Relaxed surfaces of Pt3Si (Cmcm)

Miller indices refer to the conventional cell with roughly a = 3.9 Å, b = 15.8 Å, c = 3.9 Å. A slab's termination, or an adsorbate's site, needn't be the most stable one. Unless it was free, the lattice is the bulk crystal's, which may come from another functional.

A (151) slab with O added as an adsorbate (OPt24Si8), relaxed in RPBE with the first 16 atoms held:
33
Lattice="5.6654 0 0 1.3391 10.6796 0 0 0 20.9654" pbc="T T F"
Pt 0.702 0.325 6.032
Pt 3.453 0.32 6.037
Si 2.073 2.401 5.97
Pt 0.637 4.441 6.021
Pt 3.462 4.439 6.021
Si 3.431 8.943 6.108
Pt 2.06 6.9 6.299
Pt 4.836 6.902 6.306
Si 4.925 0.498 7.966
Pt 0.675 2.523 7.981
Pt 3.52 2.517 7.952
Pt 2.018 9.072 8.141
Pt 4.868 9.083 8.15
Si 6.282 7.029 8.267
Pt 4.891 5.02 8.484
Pt 2.061 5.066 8.515
Pt 0.669 0.604 9.947
Pt 3.495 0.636 9.952
Si 3.452 9.316 10.178
Pt 4.868 7.245 10.278
Pt 2.069 7.264 10.29
Si 3.474 5.153 10.499
Pt 2.038 3.139 10.582
Pt 4.884 3.154 10.602
Pt 2.017 9.409 12.161
Pt 4.862 9.362 12.171
Si 6.315 7.446 12.306
Pt 4.872 1.072 12.406
Pt 2.017 5.464 12.374
Pt 4.949 5.473 12.381
Pt 2.132 1.099 12.453
Si 0.642 2.931 12.605
O 0.614 4.098 13.754

A (151) slab with O added as an adsorbate (OPt24Si8), relaxed in RPBE with the first 16 atoms held:
33
Lattice="5.6654 0 0 1.3391 10.6796 0 0 0 20.9654" pbc="T T F"
Pt 0.702 0.325 6.032
Pt 3.453 0.32 6.037
Si 2.073 2.401 5.97
Pt 0.637 4.441 6.021
Pt 3.462 4.439 6.021
Si 3.431 8.943 6.108
Pt 2.06 6.9 6.299
Pt 4.836 6.902 6.306
Si 4.925 0.498 7.966
Pt 0.675 2.523 7.981
Pt 3.52 2.517 7.952
Pt 2.018 9.072 8.141
Pt 4.868 9.083 8.15
Si 6.282 7.029 8.267
Pt 4.891 5.02 8.484
Pt 2.061 5.066 8.515
Pt 0.668 0.576 9.941
Pt 3.492 0.616 9.941
Si 3.422 9.242 10.172
Pt 2.048 3.069 10.448
Pt 2.014 7.213 10.422
Pt 4.858 7.2 10.372
Pt 4.861 3.12 10.517
Si 3.476 5.127 10.491
Pt 4.835 9.505 12.112
Pt 2.005 9.476 12.177
Pt 4.902 1.195 12.444
Pt 2.098 5.128 12.402
Pt 5.002 5.107 12.422
Si 6.242 7.572 12.426
Pt 2.105 1.2 12.483
Si 0.684 3.129 12.479
O 5.706 6.692 13.7
